Relaxed surfaces of BaPtSi (P213)

Miller indices refer to the conventional cell with roughly a = 6.6 Å. A slab's termination, or an adsorbate's site, needn't be the most stable one. Unless it was free, the lattice is the bulk crystal's, which may come from another functional.

A (210) slab (16 Ba, 16 Pt and 16 Si atoms), relaxed in r2SCAN:
48
Lattice="6.6774 0 0 0 14.9312 0 0 0 27.1809" pbc="T T F"
Pt 0.652 11.166 8.526
Pt 2.443 7.707 8.614
Ba 2.491 13.586 8.582
Si 1.001 5.862 8.749
Ba 0.888 2.486 8.781
Si 2.606 9.988 9.007
Ba 5.749 8.633 9.093
Ba 4.204 4.896 9.334
Si 5.64 12.576 9.291
Si 4.332 1.407 9.584
Pt 6.043 14.766 9.957
Pt 4.103 11.138 10.386
Pt 0.565 5.222 10.943
Pt 2.654 1.778 11.207
Si 1.005 0.111 11.645
Ba 2.457 7.717 11.723
Ba 0.953 11.51 11.811
Si 2.304 3.997 11.976
Si 5.649 6.444 12.209
Ba 4.246 13.861 12.399
Ba 5.72 2.694 12.512
Si 4.385 10.322 12.581
Pt 6.075 8.68 12.922
Pt 3.967 5.119 13.292
Pt 0.628 14.292 13.888
Pt 2.736 10.731 14.259
Si 1.047 9.089 14.599
Ba 2.381 1.785 14.669
Ba 0.907 5.549 14.782
Si 2.31 12.967 14.972
Si 5.643 0.482 15.205
Ba 4.291 7.901 15.37
Si 4.344 4.368 15.536
Ba 5.795 11.694 15.458
Pt 5.992 2.702 15.974
Pt 3.904 14.189 16.238
Pt 0.765 8.272 16.795
Pt 2.704 4.644 17.224
Si 0.993 3.072 17.596
Ba 0.865 14.515 17.847
Si 2.301 6.834 17.89
Ba 2.41 10.777 18.088
Si 5.945 9.423 18.174
Ba 4.227 1.993 18.4
Si 4.34 13.549 18.432
Ba 5.83 5.824 18.599
Pt 5.782 11.704 18.567
Pt 3.99 8.244 18.655

A (100) slab (8 Ba, 8 Pt and 8 Si atoms), relaxed in r2SCAN:
24
Lattice="6.6774 0 0 0 6.6774 0 0 0 27.8935" pbc="T T F"
Ba 0.972 0.988 7.947
Pt 3.622 6.164 8.224
Si 2.31 4.266 8.361
Ba 5.749 4.29 9.624
Si 4.453 1.101 9.658
Pt 2.711 2.669 9.988
Pt 6.112 0.626 11.254
Ba 2.461 5.772 11.529
Si 1.054 2.309 11.64
Si 5.677 5.652 12.917
Ba 4.281 2.44 13.038
Pt 0.664 3.972 13.301
Pt 4.003 6.044 14.592
Ba 0.942 0.898 14.855
Si 2.338 4.364 14.977
Si 4.393 1.03 16.253
Ba 5.8 4.244 16.365
Pt 2.774 2.712 16.64
Pt 6.049 0.67 17.906
Si 1.114 2.238 18.236
Ba 2.41 5.726 18.27
Si 5.649 5.75 19.533
Pt 0.283 3.852 19.669
Ba 4.311 2.351 19.946

A (201) slab (16 Ba, 16 Pt and 16 Si atoms), relaxed in r2SCAN:
48
Lattice="6.6774 0 0 0 14.9312 0 0 0 27.1662" pbc="T T F"
Si 4.331 14.773 8.192
Si 2.548 3.399 8.391
Ba 2.183 12.249 8.539
Ba 4.253 8.555 8.635
Pt 3.913 5.198 8.925
Pt 2.67 1.173 8.975
Ba 5.884 2.682 9.103
Pt 6.048 13.677 9.249
Ba 0.922 6.355 9.555
Pt 0.531 9.791 9.719
Si 5.532 11.451 9.868
Si 1.017 0.091 10.304
Si 4.469 5.938 11.022
Si 2.324 9.373 11.168
Pt 3.915 11.087 11.57
Ba 4.25 14.529 11.629
Ba 2.479 3.251 11.788
Pt 2.693 7.184 12.012
Pt 6.102 4.755 12.237
Pt 0.658 0.839 12.55
Ba 5.793 8.706 12.473
Ba 0.892 12.345 12.505
Si 5.699 2.525 12.957
Si 1.025 6.112 13.357
Si 4.363 11.805 13.809
Si 2.36 0.461 14.209
Pt 3.997 2.148 14.617
Ba 4.231 5.573 14.661
Ba 2.455 9.211 14.693
Pt 2.763 13.163 14.93
Pt 6.032 10.734 15.154
Ba 5.818 14.667 15.378
Ba 0.911 3.389 15.537
Pt 0.576 6.83 15.596
Si 5.663 8.544 15.999
Si 1.131 11.98 16.144
Si 4.355 2.896 16.862
Si 2.193 6.467 17.298
Pt 3.87 8.127 17.447
Ba 4.261 11.563 17.611
Pt 2.709 4.24 17.917
Ba 2.546 0.304 18.063
Pt 6.009 1.814 18.191
Pt 0.574 12.72 18.241
Ba 0.914 9.362 18.531
Ba 5.521 5.668 18.628
Si 5.887 14.518 18.775
Si 0.993 3.144 18.974
